Relaxed surfaces of Ho3Pd3Ga8 (Immm)

Miller indices refer to the conventional cell with roughly a = 4.2 Å, b = 9.6 Å, c = 12.5 Å. A slab's termination, or an adsorbate's site, needn't be the most stable one. Unless it was free, the lattice is the bulk crystal's, which may come from another functional.

A (001) slab (16 Ga, 6 Ho and 6 Pd atoms), relaxed in r2SCAN:
28
Lattice="4.1758 0 0 0 9.7998 0 0 0 25.8428" pbc="T T F"
Ho 0 0 7.792
Ga 0 3.65 7.931
Ga 0 6.15 7.931
Ga 2.088 2.177 8.116
Ga 2.088 7.622 8.116
Pd 2.088 0 9.774
Pd 0 2.071 9.933
Ho 2.088 4.9 9.852
Pd 0 7.729 9.933
Ga 2.088 2.134 11.409
Ga 2.088 7.665 11.409
Ga 0 3.65 11.924
Ga 0 6.15 11.924
Ho 0 0 12.086
Ho 2.088 4.9 13.756
Ga 2.088 1.25 13.919
Ga 2.088 8.549 13.919
Ga 0 2.766 14.434
Ga 0 7.034 14.434
Pd 2.088 2.829 15.91
Pd 2.088 6.971 15.91
Ho 0 0 15.99
Pd 0 4.9 16.069
Ga 0 2.723 17.727
Ga 0 7.077 17.727
Ga 2.088 1.25 17.912
Ga 2.088 8.55 17.912
Ho 2.088 4.9 18.051

A (123) slab (40 Ga, 15 Ho and 15 Pd atoms), relaxed in r2SCAN:
70
Lattice="8.0883 0 0 -3.7808 12.3081 0 0 0 26.6452" pbc="T T F"
Ga 0.367 8.267 7.675
Ga 0.475 10.746 7.831
Ga -3.665 12.205 7.894
Ga 2.808 4.234 8.15
Pd 5.846 0.395 8.254
Ga -0.528 2.347 8.304
Ho -0.816 5.421 8.313
Pd 5.179 3.319 8.416
Ho 3.174 9.462 8.41
Ho 2.986 1.183 8.508
Ga -2.108 8.121 8.539
Pd 4.432 6.131 8.595
Ga 1.934 6.631 8.786
Ga -1.959 10.674 8.755
Ga 1.304 3.134 10.053
Ga 1.48 11.31 10.223
Ga 5.285 1.615 10.444
Pd -1.091 3.64 10.706
Ga 3.722 7.454 10.652
Ho 0.296 8.587 10.735
Pd -1.839 6.525 10.821
Ho 0.025 0.343 10.91
Ho 4.061 4.393 10.895
Ga 0.675 5.529 10.912
Pd -2.597 9.363 10.966
Ga -0.944 11.338 11.215
Ga 2.811 1.643 11.447
Ga 3.029 9.823 11.495
Ga 2.388 6.336 12.636
Ga 6.358 2.219 12.712
Ga 6.327 4.835 12.906
Pd -0.086 6.804 13.139
Ga 4.797 10.626 13.183
Ho 1.386 11.752 13.237
Ho 1.082 3.515 13.323
Pd -0.808 9.669 13.323
Ho 5.085 7.585 13.408
Pd 2.25 0.225 13.506
Ga 1.674 8.712 13.463
Ga 3.925 2.194 13.739
Ga 3.895 4.811 13.933
Ga 7.865 0.694 14.009
Ga 3.443 9.514 15.15
Ga -0.647 5.386 15.199
Ga -0.673 7.999 15.431
Ga 1.489 1.5 15.733
Ho 2.139 6.686 15.735
Pd 0.98 9.974 15.679
Pd 4.003 0.505 15.824
Ho 6.191 2.636 15.75
Pd 3.255 3.39 15.939
Ho -1.912 10.75 15.911
Ga 2.75 11.884 15.993
Ga 4.967 5.414 16.201
Ga 4.991 8.027 16.422
Ga 0.86 3.895 16.592
Ga 0.23 0.398 17.86
Ga 0.342 8.663 17.89
Pd 5.821 0.899 18.05
Ho -0.822 5.846 18.138
Ga 0.491 11.216 18.106
Pd 5.074 3.711 18.229
Ho 3.297 9.875 18.235
Ho 2.98 1.609 18.332
Ga 2.692 4.682 18.341
Pd 4.407 6.634 18.391
Ga -0.644 2.795 18.495
Ga 2.048 7.132 18.752
Ga -2.092 8.591 18.814
Ga -1.984 11.071 18.97

A (011) slab (32 Ga, 12 Ho and 12 Pd atoms), relaxed in r2SCAN with the first 22 atoms held:
56
Lattice="8.0883 0 0 -2.1558 8.0685 0 0 0 30.6076" pbc="T T F"
Ga 0.6 2.322 11.945
Ga -0.478 6.356 11.945
Pd 6.194 1.655 12.634
Pd 5.116 5.689 12.634
Ga 3.699 0.988 13.323
Ga 2.621 5.023 13.323
Ho 0.306 0.082 14.018
Ho -0.772 4.116 14.018
Ga 1.929 2.676 14.211
Pd 4.398 3.336 14.25
Ga 0.851 6.711 14.211
Pd 3.32 7.371 14.25
Ga 6.076 1.624 15.304
Ga 4.998 5.658 15.304
Ga 0.411 2.271 16.163
Ga -0.667 6.305 16.163
Ho 3.225 0.862 16.451
Ho 2.147 4.896 16.451
Ga 4.962 3.487 16.738
Ga 3.884 7.521 16.738
Ga 0.374 0.1 17.597
Ga -0.704 4.134 17.597
Ga 3.114 7.283 8.127
Ga 5.531 7.942 8.266
Ga 6.799 4.01 8.52
Ga 3.863 1.14 8.931
Ho 1.099 2.373 8.926
Ga 2.786 4.932 8.911
Ho 0.121 6.598 8.873
Ga 6.332 1.683 9.824
Ga 5.254 5.746 9.837
Ga 1.304 4.683 11.003
Pd 5.849 8.05 11.01
Ga 2.438 0.633 11.053
Pd 6.881 4 11.106
Ho 4.029 3.247 11.179
Ho 2.969 7.271 11.315
Pd 1.008 2.427 18.616
Pd -0.075 6.468 18.615
Ga 2.408 7.119 18.747
Ga 3.484 3.1 18.761
Ho 6.136 1.643 18.936
Ho 5.068 5.673 18.946
Ga 1.684 4.772 19.547
Ga 2.821 0.755 19.576
Pd 0.36 0.099 20.216
Pd -0.749 4.121 20.287
Ga 4.835 3.454 21.158
Ga 3.66 7.462 21.157
Ho 1.488 2.576 21.599
Ho 0.409 6.573 21.588
Pd 6.662 1.775 21.699
Pd 5.589 5.823 21.704
Ga 4.07 1.112 22.024
Ga 3.018 5.106 22.007
Ga 0.031 0.014 22.745

A (130) slab (40 Ga, 15 Ho and 15 Pd atoms), relaxed in r2SCAN with the first 23 atoms held:
70
Lattice="10.0147 0 0 2.6151 9.6673 0 0 0 27.8571" pbc="T T F"
Ga 9.324 4.599 11.829
Ga 6.875 7.8 11.829
Ga 7.024 3.387 11.941
Ga 5.104 5.896 11.941
Pd 0.077 0.059 12.468
Pd 2.397 1.835 12.816
Pd 4.718 3.611 13.163
Ga 7.785 0.283 13.69
Ga 2.306 7.441 13.69
Ga 10.55 5.538 13.802
Ga 8.1 8.738 13.802
Ho 9.764 2.589 14.102
Ho 7.406 5.669 14.102
Ho 5.049 8.75 14.102
Ga 6.712 2.6 14.402
Ga 4.263 5.801 14.402
Ga 4.412 1.388 14.514
Ga 2.492 3.897 14.514
Pd 10.095 7.727 15.041
Pd 12.415 9.503 15.389
Pd 2.106 1.612 15.736
Ga 9.709 5.442 16.263
Ga 7.789 7.951 16.263
Pd 7.801 5.971 8.041
Ga 10.614 2.884 8.444
Ga 5.556 9.493 8.444
Pd 9.992 7.648 8.592
Ga 4.841 1.756 8.664
Ga 2.959 4.214 8.664
Ga 6.988 0.361 8.918
Ga 2.173 6.651 8.918
Ho 7.697 3.222 9.008
Ho 5.12 6.588 9.008
Ho 0.005 0.004 9.076
Ga 9.945 5.223 9.321
Ga 7.639 8.236 9.321
Pd 2.644 2.024 9.877
Pd 4.977 3.809 10.217
Pd 7.321 5.604 10.696
Ga 10.403 2.303 11.117
Ga 4.94 9.441 11.117
Ga 8.061 1.097 11.2
Ga 3.163 7.495 11.2
Ho 10.003 7.657 11.43
Ho 5.032 1.063 11.587
Ho 2.34 4.58 11.587
Ga 7.937 3.548 16.379
Ga 5.497 6.736 16.379
Ho 7.175 0.614 16.62
Ho 2.466 6.765 16.62
Ho 4.835 3.701 16.784
Ga 4.14 0.607 16.988
Ga 1.667 3.838 16.988
Ga 9.874 1.911 17.1
Ga 4.423 9.033 17.1
Pd 7.436 5.692 17.706
Pd 9.786 7.49 18.006
Pd 12.161 9.308 18.319
Ga 7.185 3.213 18.856
Ga 4.978 6.096 18.856
Ho 2.182 1.67 19.133
Ho 9.8 4.663 19.131
Ho 7.06 8.243 19.131
Ga 5.278 1.358 19.246
Ga 2.689 4.74 19.246
Ga 11.814 7.127 19.536
Ga 9.965 9.543 19.536
Pd 4.851 3.713 19.63
Ga 9.211 1.845 19.748
Ga 4.187 8.409 19.748

A (112) slab (64 Ga, 24 Ho and 24 Pd atoms), relaxed in r2SCAN:
112
Lattice="10.0147 0 0 4.7981 15.3124 0 0 0 28.3348" pbc="T T F"
Ga 5.187 6.297 7.838
Pd 5.118 3.778 7.956
Ga 12.597 14.125 8.024
Ga 0.778 2.205 8.347
Ho 7.562 2.353 8.296
Ga 8.131 9.837 8.401
Ho 4.944 9.972 8.352
Pd 7.349 5.294 8.717
Pd 4.647 12.913 8.735
Ga 9.607 0.167 9.107
Ga 3.05 2.824 9.09
Ga 3.134 7.136 9.137
Ga 6.889 7.776 9.092
Ga 9.632 4.379 9.162
Ga 10.413 10.446 9.172
Ga 6.964 12.029 9.188
Ga 10.491 14.762 9.202
Ho 9.953 7.44 9.389
Ho 7.375 15.095 9.383
Pd 5.28 1.78 10.005
Ga 1.94 5.05 10.019
Pd 12.657 9.427 10.025
Ga 9.318 12.67 10.015
Ho 4.994 4.817 10.5
Ho 12.359 12.418 10.463
Ga 7.528 0.655 10.74
Ga 4.887 8.338 10.797
Pd 7.674 3.404 10.937
Pd 5.027 11.062 10.939
Ga 7.721 6.133 11.064
Ga 5.111 13.781 11.066
Ho 10.269 2.083 11.421
Ho 7.64 9.718 11.427
Ga 3.275 1.85 11.562
Ga 10.657 9.494 11.601
Pd 9.983 5.026 11.809
Pd 7.361 12.683 11.816
Ga 9.473 7.459 12.441
Ga 6.879 15.127 12.433
Ga 5.609 2.613 12.471
Ga 2.246 4.048 12.545
Ho 2.592 7.126 12.496
Ga 13.003 10.269 12.486
Ho 10.004 14.798 12.482
Ga 9.63 11.705 12.567
Ga 5.763 6.859 12.687
Ga 13.159 14.495 12.667
Pd 7.905 1.63 13.236
Pd 5.296 9.31 13.264
Ga 4.542 4.841 13.507
Ga 11.932 12.495 13.503
Ho 7.601 4.605 13.702
Ho 4.98 12.267 13.719
Ga 10.125 0.532 14.055
Ga 7.515 8.201 14.066
Pd 10.236 3.198 14.161
Pd 7.621 10.869 14.174
Ga 10.342 5.866 14.269
Ga 7.732 13.536 14.28
Ho 2.861 1.801 14.616
Ho 10.256 9.462 14.633
Ga 5.925 1.573 14.832
Ga 3.299 9.226 14.828
Pd 2.545 4.758 15.071
Pd 9.952 12.437 15.099
Ga 12.094 7.208 15.647
Ga 9.495 14.885 15.667
Ga 8.227 2.362 15.768
Ga 4.854 3.798 15.849
Ho 5.25 6.941 15.839
Ga 5.596 10.019 15.79
Ga 8.384 6.608 15.894
Ga 12.248 11.454 15.864
Ga 5.761 14.253 15.902
Ho 12.65 14.581 15.853
Pd 0.481 1.385 16.519
Pd 7.873 9.041 16.526
Ga 7.2 4.573 16.733
Ga 4.566 12.217 16.772
Ho 10.217 4.35 16.908
Ho 7.588 11.984 16.914
Ga 2.73 0.286 17.269
Ga 10.136 7.934 17.271
Pd 2.815 3.005 17.396
Pd 10.182 10.663 17.398
Ga 2.954 5.729 17.538
Ga 10.329 13.412 17.595
Ho 12.862 9.25 17.835
Ho 5.498 1.65 17.872
Ga 8.539 1.398 18.32
Pd 5.199 4.64 18.31
Ga 5.902 9.017 18.316
Pd 12.576 12.287 18.33
Ho 7.903 6.627 18.946
Ho 5.265 14.285 18.952
Ga 0.878 2.039 19.147
Ga 12.163 14.618 19.133
Ga 7.443 3.621 19.162
Ga 10.968 6.292 19.243
Ga 4.707 6.931 19.198
Ga 8.225 9.689 19.172
Ga 4.792 11.244 19.245
Ga 8.25 13.901 19.228
Pd 3.194 1.154 19.6
Pd 10.508 8.774 19.618
Ga 9.725 4.231 19.934
Ho 2.897 4.096 19.983
Ho 10.295 11.715 20.039
Ga 7.064 11.862 19.987
Ga 10.058 15.254 20.311
Pd 12.738 10.289 20.379
Ga 2.655 7.771 20.497

A (130) slab (80 Ga, 30 Ho and 30 Pd atoms), relaxed in r2SCAN:
140
Lattice="10.0147 0 0 4.7846 19.3346 0 0 0 28.2044" pbc="T T F"
Pd 12.622 13.373 8.067
Ga 8.028 6.721 8.447
Ga 2.964 0.155 8.461
Ga 10.37 9.821 8.462
Ga 5.401 16.474 8.474
Pd 7.345 2.019 8.602
Pd 4.797 11.682 8.582
Ga 10.401 5.43 8.666
Ga 2.263 7.867 8.663
Ga 7.772 15.111 8.7
Ga 9.635 17.559 8.705
Ga 9.526 3.048 8.939
Ga 4.387 9.305 8.867
Ga 7.001 12.672 8.861
Ga 11.731 18.974 8.941
Ho 5.15 6.519 9.036
Ho 9.946 12.75 9.018
Ho 12.49 16.097 9.036
Ho 10.004 0.006 9.071
Ho 2.42 2.982 9.05
Ho 7.433 9.641 9.051
Ga 12.455 11.088 9.286
Ga 4.772 14.114 9.292
Ga 5.014 1.468 9.356
Ga 7.268 4.415 9.354
Pd 10.077 7.613 9.877
Pd 7.45 17.295 9.907
Pd 2.434 5.798 10.165
Pd 9.779 15.511 10.275
Pd 4.822 3.964 10.465
Pd 12.116 13.729 10.738
Ga 2.333 0.221 11.121
Ga 7.802 7.34 11.1
Ga 9.726 9.856 11.118
Ga 7.965 11.846 11.147
Ga 5.202 17.054 11.141
Ga 0.559 2.186 11.198
Ga 5.436 8.549 11.166
Ga 12.841 18.225 11.18
Ho 7.366 2.011 11.417
Ho 4.774 11.692 11.408
Ho 9.762 5.086 11.607
Ho 2.423 8.571 11.596
Ho 7.15 14.759 11.634
Ho 9.814 18.256 11.643
Ga 4.276 1.851 11.841
Ga 6.727 5.044 11.833
Ga 11.673 11.479 11.78
Ga 4.15 14.745 11.79
Ga 2.567 3.78 11.912
Ga 4.419 6.195 11.904
Ga 9.903 13.408 11.974
Ga 11.84 15.944 11.984
Pd 7.44 9.627 12.365
Pd 4.822 19.315 12.405
Pd 9.783 7.831 12.86
Pd 7.17 17.519 12.895
Pd 2.119 6.04 13.148
Pd 9.521 15.713 13.208
Ga 9.694 2.236 13.643
Ga 5.166 9.384 13.61
Ga 7.089 11.888 13.617
Ga 12.568 19.063 13.65
Ga 5.484 0.933 13.848
Ga 7.931 4.131 13.838
Ga 2.864 10.587 13.789
Ga 5.325 13.805 13.802
Ho 2.431 0.919 14.113
Ho 4.791 3.998 14.102
Ho 7.152 7.078 14.091
Ho 9.839 10.591 14.089
Ho 12.191 13.665 14.102
Ho 4.528 16.74 14.115
Ga 1.652 3.865 14.367
Ga 4.098 7.064 14.356
Ga 9.042 13.526 14.402
Ga 11.503 16.744 14.415
Ga 9.903 5.761 14.561
Ga 11.814 8.268 14.554
Ga 7.278 15.443 14.587
Ga 9.201 17.947 14.594
Pd 4.846 11.618 14.996
Pd 7.464 1.956 15.056
Pd 9.815 0.165 15.344
Pd 7.198 9.812 15.309
Pd 9.545 8.016 15.8
Pd 6.928 17.704 15.839
Ga 12.542 11.387 16.22
Ga 4.465 13.923 16.23
Ga 5.164 1.801 16.3
Ga 7.016 4.216 16.293
Ga 2.855 2.952 16.371
Ga 5.307 6.146 16.363
Ga 10.217 12.586 16.414
Ga 12.709 15.852 16.424
Ho 9.836 2.91 16.597
Ho 4.553 9.075 16.561
Ho 7.217 12.572 16.57
Ho 11.944 18.76 16.608
Ho 2.217 5.986 16.788
Ho 9.593 15.639 16.796
Ga 9.024 5.81 17.007
Ga 11.541 9.106 17.024
Ga 8.931 18.782 17.039
Ga 1.78 0.657 17.105
Ga 7.25 7.776 17.083
Ga 9.165 10.277 17.063
Ga 6.402 15.485 17.057
Ga 4.641 17.475 17.086
Pd 12.266 13.602 17.466
Pd 4.761 4.033 17.739
Pd 4.588 11.82 17.929
Pd 7.149 2.198 18.039
Pd 9.52 0.383 18.327
Pd 6.918 10.036 18.297
Ga 4.569 6.528 18.849
Ga 2.314 3.582 18.851
Ga 9.595 13.217 18.913
Ga 11.927 16.242 18.918
Ho 9.593 7.99 19.134
Ho 4.433 1.477 19.169
Ho 7.162 5.014 19.154
Ho 11.892 11.234 19.168
Ho 4.421 14.58 19.186
Ho 6.934 17.69 19.153
Ga 10.071 4.949 19.265
Ga 2.636 8.357 19.264
Ga 7.366 14.659 19.344
Ga 9.98 18.026 19.337
Ga 7.32 0.13 19.541
Ga 9.197 2.566 19.539
Ga 4.732 9.772 19.5
Ga 6.596 12.22 19.504
Pd 2.237 5.977 19.603
Pd 9.571 15.649 19.622
Ga 6.619 7.841 19.743
Ga 8.967 10.856 19.731
Ga 14.012 17.51 19.742
Ga 1.554 1.275 19.757
Pd 11.76 13.958 20.137
